Relaxed surfaces of CuNbO3 (R-3)

Miller indices refer to the conventional cell with roughly a = 5.2 Å, c = 14.3 Å. A slab's termination, or an adsorbate's site, needn't be the most stable one. Unless it was free, the lattice is the bulk crystal's, which may come from another functional.

A (0001) slab (4 Cu, 4 Nb and 12 O atoms), relaxed in r2SCAN:
20
Lattice="5.259 0 0 -2.6295 4.5544 0 0 0 23.1735" pbc="T T F"
Cu 0.036 0.086 7.868
O 1.963 0.144 8.135
O -0.959 1.727 8.144
O 1.772 2.947 8.145
Nb 0.051 3.129 8.945
Nb 2.673 1.596 9.48
O 3.385 0.023 10.32
O 0.957 1.774 10.32
O -1.548 2.978 10.34
Cu 0.048 0.061 11.035
Cu -0.043 2.977 12.141
O 1.555 0.059 12.847
O 4.305 1.268 12.869
O 1.875 3.016 12.866
Nb 2.587 1.441 13.708
Nb 2.578 4.464 14.237
O 3.487 0.085 15.038
O 0.962 1.309 15.043
O 3.295 2.898 15.055
Cu -0.04 2.945 15.317
